Relaxed structures from a DFT study of SiICH3 adsorbed on Si-terminated C54-TiSi2(111)

They can include metastable forms and reference structures, such as a clean host or a free molecule. Learned potentials proposed many of the starting structures, and made any amorphous part.

A slab (CH3ISi49Ti24), relaxed in rev-vdW-DF2 with the first 30 atoms held:
78
Lattice="11.8869 0 0 -3.2621 11.4608 0 0 0 22.5" pbc="T T F"
Si 0.07 2.651 6
Si 6.014 2.651 6
Si 2.945 6.471 6
Si 8.889 6.471 6
Si -0.123 10.292 6
Si 5.82 10.292 6
Si 3.042 1.896 6.934
Si 8.986 1.896 6.934
Si -0.026 5.716 6.934
Si 5.917 5.716 6.934
Si 2.849 9.536 6.934
Si 8.792 9.536 6.934
Ti 5.072 0.384 7.256
Ti 11.016 0.384 7.256
Ti 2.004 4.204 7.256
Ti 7.947 4.204 7.256
Ti -1.065 8.024 7.256
Ti 4.879 8.024 7.256
Ti -0.968 3.448 8.19
Ti 4.975 3.448 8.19
Ti 1.907 7.269 8.19
Ti 7.85 7.269 8.19
Ti -1.162 11.089 8.19
Ti 4.782 11.089 8.19
Si 1.062 1.936 8.512
Si 7.005 1.936 8.512
Si 3.937 5.757 8.512
Si 9.88 5.757 8.512
Si 0.868 9.577 8.512
Si 6.812 9.577 8.512
Si 3.787 8.873 9.439
Si 3.993 1.211 9.456
Si 9.938 1.207 9.456
Si 0.917 5.023 9.457
Si 6.877 5.027 9.459
Si -2.141 8.857 9.456
Si 2.913 3.45 9.731
Si 8.87 3.453 9.735
Si -0.142 7.28 9.734
Si 5.772 7.263 9.713
Si 2.724 11.108 9.73
Si 8.669 11.099 9.73
Si -0.058 2.696 10.546
Si 5.895 2.696 10.544
Si 2.825 6.525 10.531
Si 8.806 6.538 10.524
Si -0.246 10.342 10.542
Si 5.688 10.334 10.536
Ti 1.993 1.187 11.125
Ti 7.935 1.181 11.129
Ti -1.079 5.003 11.146
Ti 4.858 4.995 11.107
Ti 1.803 8.826 11.149
Ti 7.744 8.824 11.127
Ti 4.928 0.447 11.899
Ti 10.869 0.445 11.895
Ti 1.859 4.271 11.904
Ti 7.816 4.262 11.898
Ti -1.216 8.105 11.886
Ti 4.74 8.093 11.907
Si 6.684 6.548 12.241
Si 9.758 2.742 12.268
Si 3.815 2.751 12.253
Si 0.729 6.589 12.263
Si -2.335 10.398 12.275
Si 3.632 10.395 12.258
Si 0.208 2.607 12.909
Si 6.155 2.614 12.901
Si 3.036 6.441 12.876
Si 9.007 6.447 12.893
Si 0.001 10.26 12.901
Si 5.951 10.255 12.917
Si 5.218 7.181 14.207
H 4.885 4.748 14.736
C 5.18 5.64 15.306
H 6.178 5.476 15.739
I 6.035 8.9 15.925
H 4.468 5.797 16.13

A slab (CH3ISi49Ti24), relaxed in rev-vdW-DF2 with the first 30 atoms held:
78
Lattice="11.8869 0 0 -3.2621 11.4608 0 0 0 22.5" pbc="T T F"
Si 0.07 2.651 6
Si 6.014 2.651 6
Si 2.945 6.471 6
Si 8.889 6.471 6
Si -0.123 10.292 6
Si 5.82 10.292 6
Si 3.042 1.896 6.934
Si 8.986 1.896 6.934
Si -0.026 5.716 6.934
Si 5.917 5.716 6.934
Si 2.849 9.536 6.934
Si 8.792 9.536 6.934
Ti 5.072 0.384 7.256
Ti 11.016 0.384 7.256
Ti 2.004 4.204 7.256
Ti 7.947 4.204 7.256
Ti -1.065 8.024 7.256
Ti 4.879 8.024 7.256
Ti -0.968 3.448 8.19
Ti 4.975 3.448 8.19
Ti 1.907 7.269 8.19
Ti 7.85 7.269 8.19
Ti -1.162 11.089 8.19
Ti 4.782 11.089 8.19
Si 1.062 1.936 8.512
Si 7.005 1.936 8.512
Si 3.937 5.757 8.512
Si 9.88 5.757 8.512
Si 0.868 9.577 8.512
Si 6.812 9.577 8.512
Si 3.981 1.233 9.439
Si 9.939 1.217 9.456
Si 0.924 5.031 9.456
Si 6.87 5.027 9.456
Si -2.152 8.843 9.457
Si 3.81 8.848 9.459
Si 2.917 3.468 9.73
Si 8.863 3.459 9.73
Si -0.156 7.271 9.73
Si 5.801 7.273 9.736
Si 2.704 11.083 9.713
Si 8.676 11.101 9.734
Si -0.052 2.702 10.542
Si 5.882 2.693 10.536
Si 2.827 6.516 10.544
Si 8.76 6.517 10.546
Si -0.244 10.345 10.532
Si 5.737 10.358 10.524
Ti 1.997 1.186 11.149
Ti 7.937 1.183 11.127
Ti -1.076 5.007 11.124
Ti 4.866 5.001 11.13
Ti 1.789 8.816 11.105
Ti 7.739 8.824 11.146
Ti 4.934 0.452 11.905
Ti 10.865 0.465 11.886
Ti 1.859 4.267 11.898
Ti 7.801 4.266 11.895
Ti -1.209 8.091 11.905
Ti 4.746 8.084 11.899
Si 0.748 6.571 12.25
Si 3.612 10.369 12.245
Si 3.825 2.754 12.258
Si 9.746 2.758 12.274
Si 6.689 6.563 12.267
Si -2.339 10.409 12.263
Si 0.195 2.619 12.901
Si 6.144 2.618 12.917
Si 3.086 6.433 12.902
Si 9.026 6.428 12.908
Si -0.031 10.261 12.877
Si 5.938 10.269 12.891
Si 2.14 10.997 14.209
H 1.816 8.563 14.73
C 2.113 9.453 15.302
H 3.116 9.289 15.725
I 6.182 1.264 15.934
H 1.407 9.606 16.132

A slab (CH3ISi49Ti24), relaxed in rev-vdW-DF2 with the first 30 atoms held:
78
Lattice="11.8869 0 0 -3.2621 11.4608 0 0 0 22.5" pbc="T T F"
Si 0.07 2.651 6
Si 6.014 2.651 6
Si 2.945 6.471 6
Si 8.889 6.471 6
Si -0.123 10.292 6
Si 5.82 10.292 6
Si 3.042 1.896 6.934
Si 8.986 1.896 6.934
Si -0.026 5.716 6.934
Si 5.917 5.716 6.934
Si 2.849 9.536 6.934
Si 8.792 9.536 6.934
Ti 5.072 0.384 7.256
Ti 11.016 0.384 7.256
Ti 2.004 4.204 7.256
Ti 7.947 4.204 7.256
Ti -1.065 8.024 7.256
Ti 4.879 8.024 7.256
Ti -0.968 3.448 8.19
Ti 4.975 3.448 8.19
Ti 1.907 7.269 8.19
Ti 7.85 7.269 8.19
Ti -1.162 11.089 8.19
Ti 4.782 11.089 8.19
Si 1.062 1.936 8.512
Si 7.005 1.936 8.512
Si 3.937 5.757 8.512
Si 9.88 5.757 8.512
Si 0.868 9.577 8.512
Si 6.812 9.577 8.512
Si -2.156 8.874 9.439
Si 3.994 1.207 9.457
Si 9.936 1.211 9.456
Si 0.934 5.028 9.459
Si 6.86 5.022 9.457
Si 3.802 8.857 9.456
Si 2.926 3.453 9.736
Si 8.857 3.45 9.731
Si -0.171 7.263 9.713
Si 5.801 7.28 9.734
Si 2.725 11.099 9.73
Si 8.667 11.108 9.73
Si -0.048 2.696 10.543
Si 5.885 2.697 10.546
Si 2.861 6.538 10.524
Si 8.768 6.524 10.53
Si -0.256 10.334 10.537
Si 5.698 10.342 10.542
Ti 1.991 1.181 11.13
Ti 7.936 1.187 11.124
Ti -1.085 4.996 11.106
Ti 4.864 5.003 11.145
Ti 1.8 8.823 11.127
Ti 7.746 8.826 11.149
Ti 4.926 0.445 11.896
Ti 10.871 0.446 11.898
Ti 1.871 4.263 11.898
Ti 7.803 4.271 11.905
Ti -1.203 8.093 11.905
Ti 4.727 8.106 11.886
Si 9.759 2.751 12.25
Si 0.739 6.549 12.243
Si 3.815 2.743 12.267
Si 6.671 6.589 12.263
Si -2.312 10.395 12.258
Si 3.608 10.398 12.274
Si 0.211 2.614 12.901
Si 6.151 2.607 12.909
Si 3.063 6.448 12.892
Si 8.978 6.442 12.876
Si 0.008 10.256 12.918
Si 5.944 10.26 12.901
Si -0.733 7.181 14.207
H -1.058 4.747 14.731
C -0.764 5.639 15.303
H 0.235 5.477 15.734
I 0.062 8.905 15.929
H -1.476 5.793 16.128

A slab (CH3ISi49Ti24), relaxed in rev-vdW-DF2 with the first 30 atoms held:
78
Lattice="11.8869 0 0 -3.2621 11.4608 0 0 0 22.5" pbc="T T F"
Si 0.07 2.651 6
Si 6.014 2.651 6
Si 2.945 6.471 6
Si 8.889 6.471 6
Si -0.123 10.292 6
Si 5.82 10.292 6
Si 3.042 1.896 6.934
Si 8.986 1.896 6.934
Si -0.026 5.716 6.934
Si 5.917 5.716 6.934
Si 2.849 9.536 6.934
Si 8.792 9.536 6.934
Ti 5.072 0.384 7.256
Ti 11.016 0.384 7.256
Ti 2.004 4.204 7.256
Ti 7.947 4.204 7.256
Ti -1.065 8.024 7.256
Ti 4.879 8.024 7.256
Ti -0.968 3.448 8.19
Ti 4.975 3.448 8.19
Ti 1.907 7.269 8.19
Ti 7.85 7.269 8.19
Ti -1.162 11.089 8.19
Ti 4.782 11.089 8.19
Si 1.062 1.936 8.512
Si 7.005 1.936 8.512
Si 3.937 5.757 8.512
Si 9.88 5.757 8.512
Si 0.868 9.577 8.512
Si 6.812 9.577 8.512
Si 6.854 5.05 9.441
Si 3.993 1.205 9.456
Si 9.945 1.203 9.455
Si 0.93 5.036 9.456
Si -2.14 8.851 9.458
Si 3.796 8.854 9.453
Si 8.849 3.448 9.732
Si 2.926 3.458 9.733
Si -0.147 7.275 9.735
Si 5.791 7.287 9.732
Si 2.718 11.091 9.726
Si 8.677 11.093 9.733
Si -0.019 2.714 10.526
Si 5.893 2.722 10.537
Si 2.821 6.521 10.541
Si 8.769 6.513 10.536
Si -0.247 10.338 10.544
Si 5.699 10.329 10.544
Ti 1.996 1.185 11.141
Ti 7.928 1.175 11.095
Ti -1.066 4.999 11.127
Ti 4.863 5.011 11.132
Ti 1.799 8.825 11.125
Ti 7.743 8.825 11.137
Ti 10.885 0.433 11.894
Ti 4.925 0.451 11.897
Ti 1.865 4.277 11.89
Ti 7.794 4.283 11.946
Ti -1.207 8.087 11.897
Ti 4.714 8.101 11.894
Si 6.652 6.593 12.241
Si 9.751 2.698 12.258
Si 3.838 2.765 12.264
Si 0.73 6.57 12.281
Si -2.316 10.386 12.261
Si 3.614 10.403 12.25
Si 0.206 2.611 12.886
Si 6.171 2.574 12.905
Si 3.068 6.439 12.901
Si 8.982 6.465 12.893
Si 0.015 10.249 12.907
Si 5.935 10.29 12.909
Si 8.704 3.773 14.234
H -1.198 5.144 14.938
C 9.978 4.476 15.448
I 7.722 1.917 15.713
H 10.531 3.656 15.929
H 9.459 5.047 16.235
